Relaxed crystal structures

DyZr3N2 (I4/mmm), relaxed in r2SCAN:
{"group": "I4/mmm", "cell": {"a": 4.807, "c": 8.814}, "sites": [["Dy", "2a", 0, 0, 0], ["Zr", "2b", 0, 0, 0.5], ["Zr", "4d", 0, 0.5, 0.25], ["N", "4c", 0, 0.5, 0]]}

DyZr3N2 (P63/mmc), relaxed in r2SCAN:
{"group": "P6_3/mmc", "cell": {"a": 3.305, "c": 21.452}, "sites": [["Dy", "2a", 0, 0, 0], ["Zr", "2b", 0, 0, 0.25], ["Zr", "4f", "1/3", "2/3", 0.1268], ["N", "4f", "1/3", "2/3", 0.5693]]}

DyZr3N2 (R-3m), relaxed in r2SCAN:
{"group": "R-3m", "cell": {"a": 6.685, "c": 16.239}, "sites": [["Dy", "6c", 0, 0, 0.2551], ["Zr", "18h", 0.1524, -0.1524, 0.0884], ["N", "3a", 0, 0, 0], ["N", "9d", 0.5, 0, 0.5]]}

DyZr3N2 (P63/mmc), relaxed in r2SCAN:
{"group": "P6_3/mmc", "cell": {"a": 3.275, "c": 21.843}, "sites": [["Zr", "2a", 0, 0, 0], ["Dy", "2b", 0, 0, 0.25], ["Zr", "4f", "1/3", "2/3", 0.12], ["N", "4f", "1/3", "2/3", 0.5591]]}

DyZr3N2 (Amm2), relaxed in r2SCAN:
{"group": "Amm2", "cell": {"a": 3.354, "b": 7.607, "c": 7.98}, "sites": [["Dy", "2a", 0, 0, 0.3036], ["Zr", "2a", 0, 0, 0.7129], ["Zr", "4e", 0.5, 0.2981, 0.5056], ["N", "2a", 0, 0, 0.001], ["N", "2b", 0.5, 0, 0.5188]]}

DyZr3N2 (R-3m), relaxed in r2SCAN:
{"group": "R-3m", "cell": {"a": 3.299, "c": 32.437}, "sites": [["Dy", "3a", 0, 0, 0], ["Zr", "3b", 0, 0, 0.5], ["Zr", "6c", 0, 0, 0.2496], ["N", "6c", 0, 0, 0.3792]]}

DyZr3N2 (P-3m1), relaxed in r2SCAN:
{"group": "P-3m1", "cell": {"a": 3.303, "c": 10.755}, "sites": [["Dy", "1a", 0, 0, 0], ["Zr", "1b", 0, 0, 0.5], ["Zr", "2d", "1/3", "2/3", 0.2538], ["N", "2d", "2/3", "1/3", 0.1381]]}

DyZr3N2 (P-1), relaxed in r2SCAN:
{"group": "P-1", "cell": {"a": 5.775, "b": 5.775, "c": 42.641, "alpha": 88.71, "beta": 92.59, "gamma": 120.01}, "sites": [["Dy", "2i", 0.3445, 0, 0.0336], ["Dy", "2i", 0.6778, 0.6667, 0.0336], ["Dy", "2i", 0.0111, 0.3333, 0.0335], ["Dy", "2i", 0.0333, 0.0002, 0.1004], ["Dy", "2i", 0.3666, 0.6664, 0.1004], ["Dy", "2i", 0.7003, 0.3335, 0.1004], ["Zr", "2i", 0.7212, -0.0004, 0.1648], ["Zr", "2i", 0.0545, 0.6668, 0.1648], ["Zr", "2i", 0.3886, 0.3336, 0.1648], ["Zr", "2i", 0.0653, -0.0117, 0.2272], ["Zr", "2i", 0.4202, 0.6679, 0.2272], ["Zr", "2i", 0.7409, 0.3433, 0.2272], ["Zr", "2i", 0.7444, -0.0183, 0.2877], ["Zr", "2i", 0.0954, 0.6846, 0.2877], ["Zr", "2i", 0.4473, 0.3334, 0.2877], ["Zr", "2i", 0.1342, 0.0183, 0.3484], ["Zr", "2i", 0.4308, 0.6662, 0.3483], ["Zr", "2i", 0.7829, 0.3149, 0.3484], ["Zr", "2i", 0.8207, -0.0002, 0.409], ["Zr", "2i", 0.1183, 0.6487, 0.409], ["Zr", "2i", 0.4696, 0.3512, 0.409], ["Zr", "2i", 0.1565, -0.0181, 0.4697], ["Zr", "2i", 0.5079, 0.6846, 0.4697], ["Zr", "2i", 0.8051, 0.3333, 0.4697], ["N", "1a", 0, 0, 0], ["N", "2i", 0.3333, 0.6666, 0], ["N", "2i", 0.6893, 0, 0.0677], ["N", "2i", 0.0226, 0.6667, 0.0677], ["N", "2i", 0.3559, 0.3333, 0.0677], ["N", "2i", 0.3788, 0, 0.1364], ["N", "2i", 0.7121, 0.6667, 0.1361], ["N", "2i", 0.0454, 0.3333, 0.1361], ["N", "2i", 0.7521, 0.6665, 0.2571], ["N", "2i", 0.4391, -0.0002, 0.3179], ["N", "2i", 0.126, 0.3331, 0.3787], ["N", "2i", 0.813, 0.6666, 0.4393], ["N", "1f", 0.5, 0, 0.5]]}

DyZr3N2 (R-3m), no spin, relaxed in r2SCAN:
{"group": "R-3m", "cell": {"a": 3.315, "c": 128.916}, "sites": [["Dy", "6c", 0, 0, 0.3445], ["Dy", "6c", 0, 0, 0.0333], ["Zr", "6c", 0, 0, 0.2786], ["Zr", "6c", 0, 0, 0.0752], ["Zr", "6c", 0, 0, 0.2375], ["Zr", "6c", 0, 0, 0.1155], ["Zr", "6c", 0, 0, 0.1972], ["Zr", "6c", 0, 0, 0.1568], ["N", "3a", 0, 0, 0], ["N", "6c", 0, 0, 0.3109], ["N", "6c", 0, 0, 0.3784], ["N", "6c", 0, 0, 0.439], ["N", "3b", 0, 0, 0.5]]}

DyZr3N2 (C2/c), relaxed in r2SCAN:
{"group": "C2/c", "cell": {"a": 9.933, "b": 5.753, "c": 21.35, "beta": 90.11}, "sites": [["Dy", "4a", 0, 0, 0], ["Dy", "8f", 0.3387, 0.0153, 0], ["Zr", "8f", -0.0008, 0.6697, 0.1286], ["Zr", "8f", 0.3318, 0.6689, 0.1268], ["Zr", "8f", 0.1656, 0.1675, 0.1286], ["Zr", "4e", 0, -0.0172, 0.25], ["Zr", "8f", 0.3232, 0.01, 0.2503], ["N", "8f", -0.0002, 0.3343, 0.0689], ["N", "8f", 0.3325, 0.3335, 0.0691], ["N", "8f", 0.1659, 0.8346, 0.1892]]}

Zr2N (C2/c), no spin, relaxed in r2SCAN:
{"group": "C2/c", "cell": {"a": 9.761, "b": 5.678, "c": 20.987, "beta": 90.34}, "sites": [["Zr", "4a", 0, 0, 0], ["Zr", "8f", 0.341, 0.0235, -0.0001], ["Zr", "8f", -0.0014, 0.6704, 0.1256], ["Zr", "8f", 0.3286, 0.6739, 0.1222], ["Zr", "8f", 0.1653, 0.1679, 0.1257], ["Zr", "4e", 0, -0.0117, 0.25], ["Zr", "8f", 0.3253, 0.0096, 0.2502], ["N", "8f", -0.0025, 0.3338, 0.0627], ["N", "8f", 0.3324, 0.3376, 0.0629], ["N", "8f", 0.1649, 0.8364, 0.1863]]}

Zr2N (P63/mmc), no spin, relaxed in r2SCAN:
{"group": "P6_3/mmc", "cell": {"a": 3.242, "c": 21.137}, "sites": [["Zr", "2a", 0, 0, 0], ["Zr", "2b", 0, 0, 0.25], ["Zr", "4f", "1/3", "2/3", 0.1258], ["N", "4f", "1/3", "2/3", 0.561]]}

DyZr3N2 (Imm2), relaxed in r2SCAN:
{"group": "Imm2", "cell": {"a": 4.48, "b": 4.715, "c": 9.858}, "sites": [["Dy", "2a", 0, 0, 0.252], ["Zr", "2a", 0, 0, 0.7835], ["Zr", "2b", 0, 0.5, 0.0372], ["Zr", "2b", 0, 0.5, 0.4976], ["N", "2a", 0, 0, 0.0125], ["N", "2b", 0, 0.5, 0.2689]]}

DyZr3N2 (C2/m), relaxed in r2SCAN:
{"group": "C2/m", "cell": {"a": 10.933, "b": 4.482, "c": 9.41, "beta": 115.46}, "sites": [["Dy", "4i", 0.1109, 0, 0.1805], ["Zr", "4i", 0.1028, 0, 0.6753], ["Zr", "4i", 0.3569, 0, 0.0576], ["Zr", "4i", 0.3567, 0, 0.55], ["N", "4i", 0.1306, 0, 0.9328], ["N", "4i", 0.1263, 0, 0.4434]]}

DyZr3N2 (P2/m), relaxed in r2SCAN:
{"group": "P2/m", "cell": {"a": 5.745, "b": 3.326, "c": 63.942, "beta": 89.82}, "sites": [["Dy", "2m", 0.3326, 0, 0.0225], ["Dy", "2n", 0.8326, 0.5, 0.0225], ["Dy", "2m", -0.0021, 0, 0.0673], ["Dy", "2n", 0.498, 0.5, 0.0673], ["Dy", "2m", 0.6633, 0, 0.112], ["Dy", "2n", 0.1633, 0.5, 0.1119], ["Zr", "2m", 0.3278, 0, 0.1549], ["Zr", "2n", 0.828, 0.5, 0.1552], ["Zr", "2m", 0.6583, 0, 0.1968], ["Zr", "2n", 0.1563, 0.5, 0.1964], ["Zr", "2m", 0.3189, 0, 0.2361], ["Zr", "2n", 0.8361, 0.5, 0.2383], ["Zr", "2m", 0.6731, 0, 0.2789], ["Zr", "2n", 0.1734, 0.5, 0.2761], ["Zr", "2m", 0.3229, 0, 0.3166], ["Zr", "2n", 0.8209, 0.5, 0.3197], ["Zr", "2m", 0.6708, 0, 0.3603], ["Zr", "2n", 0.1724, 0.5, 0.3572], ["Zr", "2m", 0.3195, 0, 0.3979], ["Zr", "2n", 0.8198, 0.5, 0.4008], ["Zr", "2m", 0.6735, 0, 0.4408], ["Zr", "2n", 0.1557, 0.5, 0.4387], ["Zr", "2m", 0.3315, 0, 0.4798], ["Zr", "2n", 0.8344, 0.5, 0.4807], ["N", "1a", 0, 0, 0], ["N", "1e", 0.5, 0.5, 0], ["N", "2m", 0.6653, 0, 0.0451], ["N", "2n", 0.1653, 0.5, 0.0451], ["N", "2m", 0.3305, 0, 0.0902], ["N", "2n", 0.8306, 0.5, 0.0903], ["N", "2m", -0.004, 0, 0.136], ["N", "2n", 0.4961, 0.5, 0.1359], ["N", "2m", -0.0055, 0, 0.2572], ["N", "2n", 0.496, 0.5, 0.2979], ["N", "2m", -0.0033, 0, 0.3385], ["N", "2n", 0.4969, 0.5, 0.379], ["N", "2m", -0.002, 0, 0.4196]]}

DyZr3N2 (P21/c), relaxed in r2SCAN:
{"group": "P2_1/c", "cell": {"a": 10.948, "b": 6.482, "c": 5.886, "beta": 96.35}, "sites": [["Dy", "4e", 0.0096, 0.1238, 0.2717], ["Zr", "4e", 0.2498, 0.1269, 0.9732], ["Zr", "4e", 0.266, 0.6263, 0.0324], ["Zr", "4e", 0.4907, 0.6224, 0.7232], ["N", "4e", 0.1403, 0.1259, 0.6291], ["N", "4e", 0.3778, 0.6263, 0.3764]]}

DyZr3N2 (P21/c), relaxed in r2SCAN:
{"group": "P2_1/c", "cell": {"a": 32.795, "b": 6.499, "c": 5.875, "beta": 96.48}, "sites": [["Dy", "4e", 0.0018, 0.1299, 0.2709], ["Dy", "4e", 0.0876, 0.1258, 0.9819], ["Dy", "4e", 0.0941, 0.6229, 0.0248], ["Zr", "4e", 0.3414, 0.1245, 0.2824], ["Zr", "4e", 0.6646, 0.1247, 0.2741], ["Zr", "4e", 0.4162, 0.1243, 0.9744], ["Zr", "4e", 0.7394, 0.124, 0.9661], ["Zr", "4e", 0.4222, 0.6242, 0.0296], ["Zr", "4e", 0.7453, 0.6243, 0.0221], ["Zr", "4e", 0.1736, 0.6253, 0.7272], ["Zr", "4e", 0.4971, 0.6249, 0.7216], ["Zr", "4e", 0.8202, 0.6257, 0.7132], ["N", "4e", 0.0449, 0.1238, 0.6243], ["N", "4e", 0.3788, 0.1263, 0.6282], ["N", "4e", 0.702, 0.1266, 0.62], ["N", "4e", 0.1375, 0.6246, 0.3829], ["N", "4e", 0.4596, 0.6261, 0.376], ["N", "4e", 0.783, 0.6261, 0.3681]]}

Zr2N (I41/amd), no spin, relaxed in r2SCAN:
{"group": "I4_1/amd", "origin": 2, "cell": {"a": 4.521, "c": 9.637}, "sites": [["Zr", "8e", 0, 0.25, 0.1075], ["N", "4a", 0, 0.75, 0.125]]}

Zr2N (P-1), no spin, relaxed in r2SCAN:
{"group": "P-1", "cell": {"a": 5.651, "b": 5.652, "c": 42.074, "alpha": 88.72, "beta": 92.57, "gamma": 120}, "sites": [["Zr", "2i", 0.3434, -0.0001, 0.0304], ["Zr", "2i", 0.677, 0.6666, 0.0306], ["Zr", "2i", 0.0102, 0.3335, 0.0305], ["Zr", "2i", 0.0327, 0.001, 0.0948], ["Zr", "2i", 0.364, 0.6668, 0.0948], ["Zr", "2i", 0.6982, 0.3325, 0.0948], ["Zr", "2i", 0.7192, 0.0009, 0.1562], ["Zr", "2i", 0.0525, 0.6664, 0.1562], ["Zr", "2i", 0.3849, 0.333, 0.1562], ["Zr", "2i", 0.0643, -0.0095, 0.2191], ["Zr", "2i", 0.4159, 0.6668, 0.219], ["Zr", "2i", 0.7397, 0.342, 0.2191], ["Zr", "2i", 0.7457, -0.0151, 0.2813], ["Zr", "2i", 0.094, 0.6814, 0.2813], ["Zr", "2i", 0.4423, 0.3335, 0.2813], ["Zr", "2i", 0.13, 0.0154, 0.3437], ["Zr", "2i", 0.4328, 0.6663, 0.3436], ["Zr", "2i", 0.7818, 0.3183, 0.3437], ["Zr", "2i", 0.8176, -0.0001, 0.4062], ["Zr", "2i", 0.1204, 0.6515, 0.4062], ["Zr", "2i", 0.469, 0.3485, 0.4062], ["Zr", "2i", 0.1563, -0.0152, 0.4687], ["Zr", "2i", 0.5048, 0.6817, 0.4687], ["Zr", "2i", 0.8079, 0.3332, 0.4687], ["N", "1a", 0, 0, 0], ["N", "2i", 0.3335, 0.6663, 0], ["N", "2i", 0.6876, 0.0002, 0.0629], ["N", "2i", 0.0212, 0.6668, 0.0629], ["N", "2i", 0.3542, 0.3332, 0.0629], ["N", "2i", 0.375, 0.0001, 0.125], ["N", "2i", 0.7082, 0.6667, 0.1246], ["N", "2i", 0.0418, 0.3334, 0.1249], ["N", "2i", 0.7501, 0.6664, 0.2498], ["N", "2i", 0.4377, 0, 0.3124], ["N", "2i", 0.1253, 0.3334, 0.3749], ["N", "2i", 0.8127, 0.6666, 0.4375], ["N", "1f", 0.5, 0, 0.5]]}

DyZr3N2 (Pmma), relaxed in r2SCAN:
{"group": "Pmma", "cell": {"a": 9.012, "b": 3.314, "c": 28.106}, "sites": [["Dy", "2e", 0.25, 0, 0.0184], ["Dy", "2e", 0.25, 0, 0.1432], ["Dy", "4j", 0.0471, 0.5, 0.9299], ["Zr", "2e", 0.25, 0, 0.2595], ["Zr", "2e", 0.25, 0, 0.3888], ["Zr", "2e", 0.25, 0, 0.5006], ["Zr", "2e", 0.25, 0, 0.6129], ["Zr", "2e", 0.25, 0, 0.7372], ["Zr", "2e", 0.25, 0, 0.846], ["Zr", "4j", 0.0003, 0.5, 0.2121], ["Zr", "4j", 0.0001, 0.5, 0.5635], ["Zr", "4j", 0.0083, 0.5, 0.3246], ["N", "2f", 0.25, 0.5, 0.2029], ["N", "2f", 0.25, 0.5, 0.4436], ["N", "2f", 0.25, 0.5, 0.5582], ["N", "2f", 0.25, 0.5, 0.7924], ["N", "4i", 0.0006, 0, 0.3816], ["N", "4i", 0.0009, 0, 0.2671]]}
